Relaxed structures: LiSrHTa2O7

The amount of Ru in LiSrHTa2O7 was varied, by putting it in place of one Ta atom (6-fold site) in cells of 48 and 24 atoms. In each cell the atoms and the lattice relaxed.

LiSrHTa2O7 (Ama2), relaxed in PBEsol:
{"group": "Ama2", "cell": {"a": 5.562, "b": 5.517, "c": 18.609}, "sites": [["H", "4b", 0.25, 0.0672, 0.4981], ["Li", "4a", 0, 0, 0.9998], ["O", "4a", 0, 0, 0.1224], ["O", "4a", 0, 0, 0.3458], ["O", "4a", 0, 0, 0.6443], ["O", "4a", 0, 0, 0.8311], ["O", "4b", 0.25, 0.2061, 0.954], ["O", "4b", 0.25, 0.2232, 0.5236], ["O", "4b", 0.25, 0.2903, 0.7353], ["Sr", "4b", 0.25, 0.2484, 0.2432], ["Ta", "4b", 0.25, 0.2482, 0.8576], ["Ta", "4b", 0.25, 0.2487, 0.631]]}

LiSrHTa2O7 (Ama2), relaxed in r2SCAN+D3(BJ)-ATM:
{"group": "Ama2", "cell": {"a": 5.557, "b": 5.522, "c": 18.518}, "sites": [["H", "4b", 0.25, 0.0716, 0.4973], ["Li", "4a", 0, 0, 0.0003], ["O", "4a", 0, 0, 0.1216], ["O", "4a", 0, 0, 0.3466], ["O", "4a", 0, 0, 0.6427], ["O", "4a", 0, 0, 0.8328], ["O", "4b", 0.25, 0.2073, 0.9556], ["O", "4b", 0.25, 0.2264, 0.522], ["O", "4b", 0.25, 0.2877, 0.7347], ["Sr", "4b", 0.25, 0.2485, 0.2433], ["Ta", "4b", 0.25, 0.2482, 0.8592], ["Ta", "4b", 0.25, 0.2485, 0.6301]]}

LiSrHTa2O7 (Ama2), relaxed in HISS:
{"group": "Ama2", "cell": {"a": 5.532, "b": 5.511, "c": 19.022}, "sites": [["H", "4b", 0.25, 0.0955, 0.5019], ["Li", "4a", 0, 0, 0.9953], ["O", "4a", 0, 0, 0.1298], ["O", "4a", 0, 0, 0.3424], ["O", "4a", 0, 0, 0.6425], ["O", "4a", 0, 0, 0.8306], ["O", "4b", 0.25, 0.204, 0.9487], ["O", "4b", 0.25, 0.2455, 0.5275], ["O", "4b", 0.25, 0.2778, 0.7351], ["Sr", "4b", 0.25, 0.2474, 0.2432], ["Ta", "4b", 0.25, 0.2474, 0.8556], ["Ta", "4b", 0.25, 0.2497, 0.6336]]}

LiSrHTa2O7 (Ama2), relaxed in HSE06:
{"group": "Ama2", "cell": {"a": 5.549, "b": 5.53, "c": 19.178}, "sites": [["H", "4b", 0.25, 0.0982, 0.5029], ["Li", "4a", 0, 0, 0.9951], ["O", "4a", 0, 0, 0.1302], ["O", "4a", 0, 0, 0.3423], ["O", "4a", 0, 0, 0.6422], ["O", "4a", 0, 0, 0.8302], ["O", "4b", 0.25, 0.2029, 0.9481], ["O", "4b", 0.25, 0.2495, 0.5278], ["O", "4b", 0.25, 0.2779, 0.7348], ["Sr", "4b", 0.25, 0.2474, 0.2431], ["Ta", "4b", 0.25, 0.2472, 0.8554], ["Ta", "4b", 0.25, 0.2501, 0.634]]}

Ru substituting for Ta (6-fold site) in LiSrHTa2O7 (Ama2), 12.5% Ru, spin-polarized, relaxed in r2SCAN:
48
Lattice="-5.5377 5.5052 0.0066 5.5377 5.5052 0.0066 0 -2.764 -9.3807" pbc="T T T"
H 1.384 -0.406 -9.349
H -1.341 0.41 -9.341
H -1.428 5.915 -9.334
O 1.384 1.64 -8.481
O -1.365 3.885 -8.496
O 4.133 3.885 -8.496
O 1.384 7.105 -8.534
Ta 1.384 6.889 -6.756
Ta 1.384 1.387 -6.701
Ta -1.381 4.11 -6.712
Ta 4.149 4.11 -6.712
O -0.004 -0.005 -6.482
O -2.765 5.5 -6.475
O 0.007 5.501 -6.449
O 2.762 5.501 -6.449
O -2.773 2.738 -6.246
O -0.001 2.75 -6.184
O 2.77 2.75 -6.184
O 0.004 8.243 -6.239
Sr -1.404 1.357 -4.536
Sr -4.153 4.095 -4.545
Sr 1.384 4.153 -4.519
Sr -1.365 6.863 -4.529
O 1.384 1.134 -4.374
O -1.43 4.31 -4.384
O 4.199 4.31 -4.384
O 1.384 6.709 -4.377
O -0.001 2.743 -2.68
O 2.77 2.743 -2.68
O -2.783 2.73 -2.641
O 0.014 8.235 -2.634
Ru 1.384 6.868 -2.481
Ta 1.384 1.37 -2.445
Ta -1.392 4.107 -2.442
Ta 4.16 4.107 -2.442
O 0.011 5.503 -2.354
O 2.757 5.503 -2.354
O -0.005 -0.005 -2.258
O -2.763 5.5 -2.252
O 1.384 6.945 -0.502
O 1.384 1.506 -0.429
O -1.351 4.022 -0.43
O 4.12 4.022 -0.43
H 1.384 7.856 -0.166
Li -0.016 0.019 -0.011
Li -2.753 5.524 -0.004
Li 0.014 5.522 -0.004
Li 2.755 5.522 -0.004

Ru substituting for Ta (6-fold site) in LiSrHTa2O7 (Ama2), 12.5% Ru, spin-polarized, relaxed in PBEsol:
48
Lattice="-5.5358 5.4899 0.008 5.5358 5.4899 0.008 0 -2.7589 -9.3178" pbc="T T T"
H 1.384 -0.347 -9.273
H -1.341 0.349 -9.266
H -1.427 5.839 -9.257
O 1.384 7.081 -8.483
O 1.384 1.625 -8.432
O -1.362 3.882 -8.449
O 4.13 3.882 -8.449
Ta -1.38 4.1 -6.653
Ta 4.148 4.1 -6.653
Ta 1.384 6.868 -6.694
Ta 1.384 1.38 -6.641
O -0.005 -0.004 -6.443
O -2.763 5.485 -6.435
O 0.007 5.484 -6.402
O 2.761 5.484 -6.402
O -2.771 2.729 -6.194
O 0.003 8.219 -6.186
O 0 2.742 -6.125
O 2.768 2.742 -6.125
Sr -1.403 1.353 -4.503
Sr -4.152 4.08 -4.511
Sr 1.384 4.145 -4.485
Sr -1.365 6.843 -4.495
O 1.384 1.107 -4.357
O -1.442 4.311 -4.367
O 4.21 4.311 -4.367
O 1.384 6.68 -4.367
O -0.001 2.735 -2.692
O 2.769 2.735 -2.692
O -2.785 2.72 -2.634
O 0.017 8.21 -2.626
Ru 1.384 6.853 -2.468
Ta 1.384 1.367 -2.425
Ta -1.388 4.097 -2.421
Ta 4.156 4.097 -2.421
O 0.012 5.488 -2.336
O 2.756 5.488 -2.336
O -0.006 -0.004 -2.223
O -2.762 5.486 -2.215
O 1.384 6.943 -0.501
O 1.384 1.548 -0.426
O -1.344 3.97 -0.423
O 4.112 3.97 -0.423
H 1.384 7.865 -0.158
Li -0.015 0.023 -0.011
Li -2.752 5.513 -0.003
Li 0.015 5.504 -0.002
Li 2.753 5.504 -0.002

Ru substituting for Ta (6-fold site) in LiSrHTa2O7 (Ama2), 12.5% Ru, spin-polarized, relaxed in r2SCAN+D3(BJ)-ATM:
48
Lattice="-5.5337 5.4969 0.0058 5.5337 5.4969 0.0058 0 -2.7585 -9.2724" pbc="T T T"
H 1.383 -0.377 -9.215
H -1.345 0.379 -9.207
H -1.422 5.876 -9.202
O 1.383 7.08 -8.477
O 1.383 1.628 -8.426
O -1.363 3.892 -8.439
O 4.129 3.892 -8.439
Ta -1.38 4.106 -6.652
Ta 4.147 4.106 -6.652
Ta 1.383 6.876 -6.696
Ta 1.383 1.384 -6.644
O -0.004 -0.004 -6.426
O -2.763 5.492 -6.42
O 0.007 5.493 -6.392
O 2.76 5.493 -6.392
O -2.771 2.734 -6.192
O 0.004 8.23 -6.186
O -0.001 2.746 -6.13
O 2.768 2.746 -6.13
Sr -1.402 1.356 -4.485
Sr -4.15 4.09 -4.494
Sr 1.383 4.146 -4.469
Sr -1.365 6.853 -4.479
O 1.383 1.129 -4.328
O -1.428 4.309 -4.337
O 4.194 4.309 -4.337
O 1.383 6.691 -4.33
O -2.781 2.727 -2.608
O -0.001 2.74 -2.645
O 2.768 2.74 -2.645
O 0.015 8.223 -2.602
Ta 1.383 1.371 -2.399
Ta -1.39 4.101 -2.395
Ta 4.156 4.101 -2.395
Ru 1.383 6.863 -2.435
O 0.011 5.496 -2.294
O 2.756 5.496 -2.294
O -0.005 -0.004 -2.208
O -2.762 5.493 -2.202
O 1.383 6.963 -0.465
O 1.383 1.522 -0.392
O -1.354 3.993 -0.393
O 4.121 3.993 -0.393
H 1.383 7.878 -0.138
Li -0.015 0.018 -0.017
Li -2.751 5.514 -0.012
Li 0.016 5.518 -0.024
Li 2.751 5.518 -0.024

Ru substituting for Ta (6-fold site) in LiSrHTa2O7 (Ama2), 12.5% Ru, spin-polarized, relaxed in HISS:
48
Lattice="-5.5033 5.4794 0.0084 5.5033 5.4794 0.0084 0 -2.7539 -9.5093" pbc="T T T"
Li -2.732 2.746 -9.462
Li 5.484 2.746 -9.462
Li 0.016 2.742 -9.439
Li 2.736 2.742 -9.439
O 1.376 7.081 -8.571
O 1.376 1.64 -8.513
O -1.355 3.857 -8.53
O 4.107 3.857 -8.53
Ta -1.372 4.088 -6.758
Ta 4.124 4.088 -6.758
Ta 1.376 6.86 -6.807
Ta 1.376 1.381 -6.745
O -0.004 -0.006 -6.519
O -2.747 5.474 -6.511
O 0.008 5.475 -6.481
O 2.744 5.475 -6.481
O -2.756 2.723 -6.306
O 0.005 8.202 -6.297
O -0.001 2.736 -6.24
O 2.753 2.736 -6.24
Sr -1.395 1.345 -4.595
Sr -4.127 4.076 -4.604
Sr 1.376 4.139 -4.578
Sr -1.356 6.824 -4.586
O 1.376 1.158 -4.437
O -1.428 4.252 -4.447
O 4.18 4.252 -4.447
O 1.376 6.728 -4.421
O -2.767 2.709 -2.669
O -0.001 2.73 -2.717
O 2.752 2.73 -2.717
O 0.016 8.188 -2.661
Ru 1.376 6.823 -2.559
Ta 1.376 1.358 -2.515
Ta -1.387 4.086 -2.516
Ta 4.138 4.086 -2.516
O 0.018 5.478 -2.501
O 2.733 5.478 -2.501
O -0.007 -0.006 -2.379
O -2.745 5.473 -2.37
O 1.376 6.837 -0.593
O 1.376 1.443 -0.497
O -1.333 4.068 -0.501
O 4.084 4.068 -0.501
H 1.376 7.723 -0.224
H 1.376 2.273 -0.017
H -1.321 3.244 -0.011
H -1.431 8.723 -0.002

Ru substituting for Ta (6-fold site) in LiSrHTa2O7 (Ama2), 12.5% Ru, spin-polarized, relaxed in HSE06:
48
Lattice="-5.5208 5.4985 0.0092 5.5208 5.4985 0.0092 0 -2.7649 -9.5859" pbc="T T T"
Li 0.015 2.75 -9.505
Li 2.746 2.75 -9.505
Li -2.74 2.756 -9.537
Li 5.501 2.756 -9.537
O 1.38 1.653 -8.568
O -1.358 3.865 -8.587
O 4.119 3.865 -8.587
O 1.38 7.109 -8.63
Ta 1.38 6.885 -6.86
Ta 1.38 1.386 -6.796
Ta -1.376 4.101 -6.809
Ta 4.136 4.101 -6.809
O -0.004 -0.006 -6.572
O -2.756 5.492 -6.562
O 0.008 5.494 -6.532
O 2.752 5.494 -6.532
O -2.765 2.732 -6.351
O -0.001 2.745 -6.281
O 2.762 2.745 -6.281
O 0.005 8.23 -6.342
Sr -1.401 1.348 -4.63
Sr -4.141 4.085 -4.641
Sr 1.38 4.153 -4.611
Sr -1.36 6.846 -4.621
O 1.38 1.156 -4.467
O -1.436 4.269 -4.477
O 4.197 4.269 -4.477
O 1.38 6.754 -4.459
O -2.773 2.718 -2.682
O 0.001 2.74 -2.735
O 2.759 2.74 -2.735
O 0.013 8.217 -2.673
Ru 1.38 6.836 -2.582
Ta 1.38 1.359 -2.542
Ta -1.397 4.095 -2.542
Ta 4.157 4.095 -2.542
O 0.018 5.494 -2.528
O 2.743 5.494 -2.528
O -0.008 -0.005 -2.399
O -2.752 5.493 -2.39
O 1.38 6.841 -0.6
O 1.38 1.429 -0.506
O -1.333 4.105 -0.511
O 4.094 4.105 -0.511
H 1.38 7.737 -0.242
H 1.38 2.27 -0.035
H -1.321 3.271 -0.026
H -1.439 8.769 -0.017

Ru substituting for Ta (6-fold site) in LiSrHTa2O7 (Ama2), 25% Ru, spin-polarized, relaxed in r2SCAN:
24
Lattice="0 -5.4778 -0.012 5.5119 0 0 0 -2.7181 9.3839" pbc="T T T"
H 4.134 -2.321 0.043
O 4.134 -4.324 0.87
O 1.378 -1.11 0.85
Ta 1.378 -1.341 2.627
Ta 4.134 -4.112 2.657
O 0.003 -2.726 2.921
O 2.753 -2.726 2.921
O 0.004 -5.474 3.155
O 2.752 -5.474 3.155
Sr 4.134 -6.854 4.855
Sr 1.378 -4.105 4.864
O 4.134 -3.932 4.996
O 1.378 -1.557 5.02
O 0.012 -5.491 6.731
O 2.744 -5.491 6.731
Ru 1.378 -6.847 6.898
Ta 4.134 -4.12 6.945
O 0.009 -2.727 7.069
O 2.747 -2.727 7.069
O 1.378 -6.741 8.88
O 4.134 -4.191 8.957
H 1.378 -5.828 9.208
Li 0 -8.159 9.343
Li 2.756 -8.159 9.343

Ru substituting for Ta (6-fold site) in LiSrHTa2O7 (Ama2), 25% Ru, spin-polarized, relaxed in PBEsol:
24
Lattice="0 -5.4624 -0.0154 5.5089 0 0 0 -2.7045 9.3185" pbc="T T T"
H 4.132 -2.367 0.054
O 4.132 -4.295 0.85
O 1.377 -1.113 0.838
Ta 4.132 -4.094 2.649
Ta 1.377 -1.335 2.625
O 0.003 -2.714 2.902
O 2.752 -2.714 2.902
O 0.003 -5.453 3.142
O 2.751 -5.453 3.142
Sr 4.132 -6.831 4.82
Sr 1.377 -4.088 4.831
O 4.132 -3.909 4.943
O 1.377 -1.561 4.964
O 0.014 -5.472 6.667
O 2.74 -5.472 6.667
Ru 1.377 -6.82 6.841
Ta 4.132 -4.101 6.898
O 0.01 -2.713 7.021
O 2.745 -2.713 7.021
O 1.377 -6.698 8.811
O 4.132 -4.208 8.898
H 1.377 -5.773 9.146
Li 0.001 -8.13 9.277
Li 2.754 -8.13 9.277

Ru substituting for Ta (6-fold site) in LiSrHTa2O7 (Ama2), 25% Ru, spin-polarized, relaxed in r2SCAN+D3(BJ)-ATM:
24
Lattice="0 -5.4699 -0.0107 5.5083 0 0 0 -2.7162 9.2757" pbc="T T T"
H 4.131 -2.348 0.069
O 4.131 -4.307 0.822
O 1.377 -1.123 0.8
Ta 4.131 -4.106 2.61
Ta 1.377 -1.343 2.578
O 0.003 -2.724 2.872
O 2.751 -2.724 2.872
O 0.004 -5.468 3.102
O 2.75 -5.468 3.102
Sr 4.131 -6.845 4.8
Sr 1.377 -4.101 4.807
O 4.131 -3.924 4.935
O 1.377 -1.562 4.959
O 0.012 -5.483 6.659
O 2.742 -5.483 6.659
Ru 1.377 -6.835 6.837
Ta 4.131 -4.115 6.884
O 0.008 -2.723 7.016
O 2.746 -2.723 7.016
O 1.377 -6.71 8.811
O 4.131 -4.209 8.886
H 1.377 -5.793 9.13
Li 0.001 -8.147 9.223
Li 2.753 -8.147 9.223

Ru substituting for Ta (6-fold site) in LiSrHTa2O7 (Ama2), 25% Ru, spin-polarized, relaxed in HISS:
24
Lattice="0 -5.45 -0.0141 5.4759 0 0 0 -2.7009 9.5007" pbc="T T T"
Li 2.74 -5.413 0.011
Li 5.474 -5.413 0.011
H 4.107 -2.235 -0.006
O 1.369 -1.091 0.937
O 4.107 -4.31 0.958
Ta 4.107 -4.09 2.732
Ta 1.369 -1.328 2.699
O 0.004 -2.708 3.006
O 2.734 -2.708 3.006
O 0.005 -5.444 3.22
O 2.733 -5.444 3.22
Sr 4.107 -6.82 4.919
Sr 1.369 -4.079 4.928
O 4.107 -3.939 5.054
O 1.369 -1.514 5.101
O 0.014 -5.466 6.808
O 2.724 -5.466 6.808
Ru 1.369 -6.819 6.943
Ta 4.107 -4.098 6.99
O 0.013 -2.71 7.063
O 2.725 -2.71 7.063
O 1.369 -6.76 8.91
O 4.107 -4.113 9.002
H 1.369 -5.871 9.269

Ru substituting for Ta (6-fold site) in LiSrHTa2O7 (Ama2), 25% Ru, spin-polarized, relaxed in HSE06:
24
Lattice="0 -5.4677 -0.0145 5.4945 0 0 0 -2.7092 9.5664" pbc="T T T"
Li 2.75 -5.432 0.009
Li 5.491 -5.432 0.009
O 1.374 -1.087 0.948
O 4.121 -4.33 0.97
Ta 4.121 -4.102 2.75
Ta 1.374 -1.33 2.717
O 0.004 -2.717 3.02
O 2.743 -2.717 3.02
O 0.005 -5.461 3.249
O 2.743 -5.461 3.249
Sr 4.121 -6.84 4.954
Sr 1.374 -4.094 4.963
O 4.121 -3.941 5.093
O 1.374 -1.528 5.136
O 0.013 -5.483 6.855
O 2.734 -5.483 6.855
Ru 1.374 -6.845 6.99
Ta 4.121 -4.112 7.035
O 0.012 -2.721 7.12
O 2.735 -2.721 7.12
O 1.374 -6.79 8.973
O 4.121 -4.114 9.062
H 1.374 -5.891 9.322
H 4.121 -4.948 9.548
